Relaxed crystal structures

Sr3CaN2I2 (Cm), relaxed in r2SCAN:
{"group": "Cm", "cell": {"a": 15.461, "b": 3.962, "c": 6.865, "beta": 98.31}, "sites": [["Sr", "2a", 0, 0, 0], ["Sr", "2a", 0.1741, 0, 0.7256], ["Sr", "2a", 0.5029, 0, 0.499], ["Ca", "2a", 0.6644, 0, 0.2152], ["N", "2a", 0.0887, 0, 0.3548], ["N", "2a", 0.5879, 0, 0.8692], ["I", "2a", 0.3308, 0, 0.1165], ["I", "2a", 0.8359, 0, 0.6069]]}

SrCa2SnO (P4/mmm), relaxed in r2SCAN:
{"group": "P4/mmm", "cell": {"a": 4.885, "c": 5.039}, "sites": [["O", "1a", 0, 0, 0], ["Sr", "1b", 0, 0, 0.5], ["Ca", "2f", 0, 0.5, 0], ["Sn", "1d", 0.5, 0.5, 0.5]]}

SrCa2BiN (P4/mmm), relaxed in r2SCAN:
{"group": "P4/mmm", "cell": {"a": 4.925, "c": 5.178}, "sites": [["N", "1a", 0, 0, 0], ["Sr", "1b", 0, 0, 0.5], ["Ca", "2f", 0, 0.5, 0], ["Bi", "1d", 0.5, 0.5, 0.5]]}

SrCa2SbN (P4/mmm), relaxed in r2SCAN:
{"group": "P4/mmm", "cell": {"a": 4.885, "c": 5.142}, "sites": [["N", "1a", 0, 0, 0], ["Sr", "1b", 0, 0, 0.5], ["Ca", "2f", 0, 0.5, 0], ["Sb", "1d", 0.5, 0.5, 0.5]]}

Sr2CaBe3Ge3 (P-6m2), relaxed in r2SCAN:
{"group": "P-6m2", "cell": {"a": 4.035, "c": 13.507}, "sites": [["Ca", "1a", 0, 0, 0], ["Sr", "2g", 0, 0, 0.3289], ["Be", "2h", "1/3", "2/3", 0.1559], ["Ge", "2i", "2/3", "1/3", 0.1588], ["Ge", "1d", "1/3", "2/3", 0.5], ["Be", "1f", "2/3", "1/3", 0.5]]}

Li3Sr2CaAs3 (P-6m2), relaxed in r2SCAN:
{"group": "P-6m2", "cell": {"a": 4.41, "c": 12.292}, "sites": [["Ca", "1a", 0, 0, 0], ["Sr", "2g", 0, 0, 0.3321], ["Li", "2h", "1/3", "2/3", 0.1641], ["As", "2i", "2/3", "1/3", 0.1627], ["As", "1d", "1/3", "2/3", 0.5], ["Li", "1f", "2/3", "1/3", 0.5]]}

SrCa2BiN (Pmma), relaxed in r2SCAN:
{"group": "Pmma", "cell": {"a": 7.126, "b": 4.909, "c": 7.162}, "sites": [["Sr", "2a", 0, 0, 0], ["Ca", "2c", 0, 0, 0.5], ["N", "2e", 0.25, 0, 0.2671], ["Ca", "2f", 0.25, 0.5, 0.2689], ["Bi", "2f", 0.25, 0.5, 0.7466]]}

SrCa2PbO (Pmma), relaxed in r2SCAN:
{"group": "Pmma", "cell": {"a": 7.027, "b": 4.893, "c": 7.067}, "sites": [["Sr", "2a", 0, 0, 0], ["Ca", "2c", 0, 0, 0.5], ["O", "2e", 0.25, 0, 0.2673], ["Ca", "2f", 0.25, 0.5, 0.2699], ["Pb", "2f", 0.25, 0.5, 0.7459]]}

SrBeGe (P63/mmc), relaxed in r2SCAN:
{"group": "P6_3/mmc", "cell": {"a": 4.084, "c": 9.147}, "sites": [["Sr", "2a", 0, 0, 0], ["Be", "2d", "1/3", "2/3", 0.75], ["Ge", "2c", "1/3", "2/3", 0.25]]}
